Relaxed surfaces of GdIn6GaSe20 (P1)

Miller indices refer to the conventional cell with roughly a = 8.7 Å, b = 16.2 Å, c = 9.2 Å, alpha = 88.1°, beta = 114.0°, gamma = 48.7°. A slab's termination, or an adsorbate's site, needn't be the most stable one. Unless it was free, the lattice is the bulk crystal's, which may come from another functional.

A (10-1) slab (2 Ga, 2 Gd, 12 In and 40 Se atoms, net moment 14 μB), relaxed in r2SCAN+rVV10 with the first 23 atoms held:
56
Lattice="9.683 0 0 0.2742 12.7288 0 0 0 26.0994" pbc="T T F"
In 3.29 6.999 10.944
In 5.882 10.201 10.939
Ga 0.784 4.012 10.969
In 8.111 0.703 11.072
Se 8.002 8.889 11.511
Se 5.611 0.058 11.587
Se 8.185 3.318 11.605
Se 5.51 5.892 11.601
Se 3.414 9.606 11.568
Se 2.629 2.67 11.662
Se 0.721 12.035 11.726
Se 1.009 6.264 11.99
Se 3.16 12.585 14.109
Se 0.704 8.766 14.345
Se 5.48 2.629 14.428
Se 7.889 5.763 14.474
Se 9.594 1.547 14.725
Se 7.015 11.085 14.833
Se 2.482 4.642 14.854
Se 4.882 8.105 14.979
In 7.109 0.879 15.326
In 2.46 7.193 15.344
In 9.605 4.093 15.352
Se 8.535 8.846 7.648
Se 6.019 5.015 7.941
Se 1.409 11.609 8.037
Se 3.552 2.026 8.062
Se 5.513 10.528 8.303
Se 7.78 0.918 8.4
Se 2.658 7.337 8.426
Se 0.519 4.376 8.571
In 5.246 0.337 8.94
In 7.793 3.457 8.933
In 3.044 9.851 8.908
Gd 9.594 7.072 9.45
Se 6.521 6.682 9.571
Se 9.23 10.027 9.614
Se 1.681 0.324 9.924
Se 4.039 3.475 9.91
Gd 4.269 10.799 15.89
Se 3.651 1.037 16.049
Se 1.193 10.443 15.97
Se 6.037 4.088 16.322
Se 8.388 7.218 16.32
In 0.281 1.197 17.335
Ga 5.132 7.765 17.398
In 7.629 10.732 17.372
In 2.783 4.45 17.492
Se 2.683 12.634 17.923
Se 7.495 0.609 17.973
Se 0.287 3.772 18.005
Se 2.85 7.059 18.015
Se 9.87 9.642 17.995
Se 6.982 6.411 18.069
Se 4.838 3.121 18.174
Se 5.375 9.975 18.451

A (10-2) slab (3 Ga, 3 Gd, 18 In and 60 Se atoms, net moment 21 μB), relaxed in r2SCAN+rVV10 with the first 30 atoms held:
84
Lattice="11.7763 0 0 5.5139 14.8979 0 0 0 28.9521" pbc="T T F"
Se 11.696 0.412 12.243
Se 10.099 4.014 12.2
Se 11.179 10.703 12.837
Se 12.579 6.93 12.871
Se 2.545 3.099 13.115
Se 9.674 14.704 13.09
Se 7.31 8.818 13.661
Se 5.838 12.426 13.802
Se 8.761 5.135 13.862
Se 10.607 1.578 14.019
In 2.49 5.474 14.206
In 11.203 12.945 14.236
In 12.777 9.192 14.265
In 9.358 9.975 14.665
In 7.811 13.793 14.71
Se 7.036 2.31 14.848
Ga 12.649 2.523 14.809
In 10.884 6.184 14.784
Se 4.845 6.294 14.791
Se 13.593 13.543 14.907
Se 15.125 9.899 14.964
Gd 4.337 1.97 15.104
Se 12.564 4.605 16.132
Se 10.978 8.445 16.129
Se 9.417 12.158 16.106
Se 1.956 0.905 16.348
Se 6.608 0.617 16.496
Se 5.055 4.633 16.496
Se 13.457 11.897 16.709
Se 3.278 8.295 16.753
Se 12.37 10.52 8.048
Se 7.68 2.718 8.346
Se 14.859 13.925 8.288
Se 6.31 6.765 8.621
Se 4.786 10.062 8.62
Se 3.16 3.921 8.841
Se 11.02 12.103 9.169
Se 12.749 8.712 9.498
In 9.379 1.261 9.719
In 7.84 4.993 9.687
In 4.716 12.438 9.67
Se 3.499 1.809 9.833
In 4.516 5.629 10.223
In 13.112 13.115 10.157
In 5.98 2.045 10.328
Se 9.164 9.328 10.322
Ga 14.845 9.468 10.26
Se 7.041 13.311 10.303
Se 11.715 2.001 10.442
Se 10.215 5.636 10.386
Gd 6.471 8.867 10.63
Se 7.646 0.431 11.61
Se 14.77 11.582 11.569
Se 6.232 4.268 11.724
Se 4.04 7.746 11.759
Se 8.802 7.631 11.968
Se 7.205 11.62 11.982
Se 9.023 3.673 17.29
Se 7.646 7.496 17.359
Se 5.891 11.208 17.522
Se 16.001 14.771 17.482
Se 5.112 1.785 18.146
Se 3.735 5.477 18.319
Se 12.101 13.003 18.372
Se 14.092 9.445 18.604
In 10.55 2.148 18.786
In 9.099 5.832 18.756
Gd 7.926 9.856 19.005
In 5.906 13.408 18.972
In 7.154 2.988 19.093
In 5.753 6.859 19.121
Ga 4.36 10.462 19.301
In 14.235 14.036 19.33
Se 12.765 3.072 19.584
Se 10.74 10.323 19.606
Se 11.181 6.612 19.986
Se 7.88 14.506 20.14
Se 8.697 1.449 20.613
Se 7.224 5.159 20.555
Se 9.192 11.764 20.643
Se 5.729 8.964 20.669
Se 15.848 12.453 20.714
Se 9.996 8.416 20.917
Se 1.076 1.307 21.155

A (001) slab (2 Ga, 2 Gd, 12 In and 40 Se atoms, net moment 14 μB), relaxed in r2SCAN+rVV10 with the first 15 atoms held:
56
Lattice="8.6132 0 0 -1.9522 12.2285 0 0 0 30.4875" pbc="T T F"
In 1.442 1.353 12.338
In 7.288 4.361 12.38
Se 2.91 11.067 14.301
Se 2.345 1.942 14.639
Se 5.721 7.796 14.591
Se -0.397 4.803 14.722
Se 5.061 5.574 15.235
Se 2.657 8.87 15.202
Se 7.943 2.377 15.322
Se 0.101 11.867 15.286
Se 5.594 2.19 15.784
Se 0.397 8.835 16.018
Se 6.396 11.8 16.059
Se 2.868 5.811 16.155
Gd 6.681 4.097 17.412
Se 6.546 12.106 7.788
Se 2.854 6.355 7.942
Se 0.523 6.448 8.027
Se 3.535 4.079 8.171
Se 6.27 0.419 8.318
Se 6.869 9.837 8.355
In 4.329 4.41 10.546
Gd 1.442 7.313 10.463
In 6.943 1.311 10.589
Se 0.326 3.121 10.703
Se 6.36 6.223 10.744
Se 3.552 9.276 10.705
In -1.017 10.512 10.683
Se 1.093 12.185 10.736
Se 5.283 2.6 12.177
Ga 1.979 10.411 12.216
Se 2.718 5.579 12.254
In 4.578 7.493 12.326
Se 6.047 11.849 12.304
Se 0.073 8.856 12.404
Se 2.498 2.455 18.14
Se 3.27 11.519 18.083
Se 5.918 8.481 18.18
In 0.501 0.661 18.259
Se 0.18 5.833 18.271
In 3.803 6.803 18.336
In 1.185 9.812 18.259
Se 7.424 2.171 19.517
Ga 6.951 6.769 19.631
In 3.741 0.759 19.72
Se 5.187 5.06 19.675
In 0.882 3.792 19.802
In 4.398 9.906 19.847
Se -0.261 11.224 19.918
Se 2.355 8.181 19.995
Se -0.883 7.537 21.717
Se 4.517 1.663 21.949
Se 1.82 4.317 22.093
Se 5.323 10.439 22.134
Se 5.597 8.13 22.51
Se 2.29 2.07 22.597
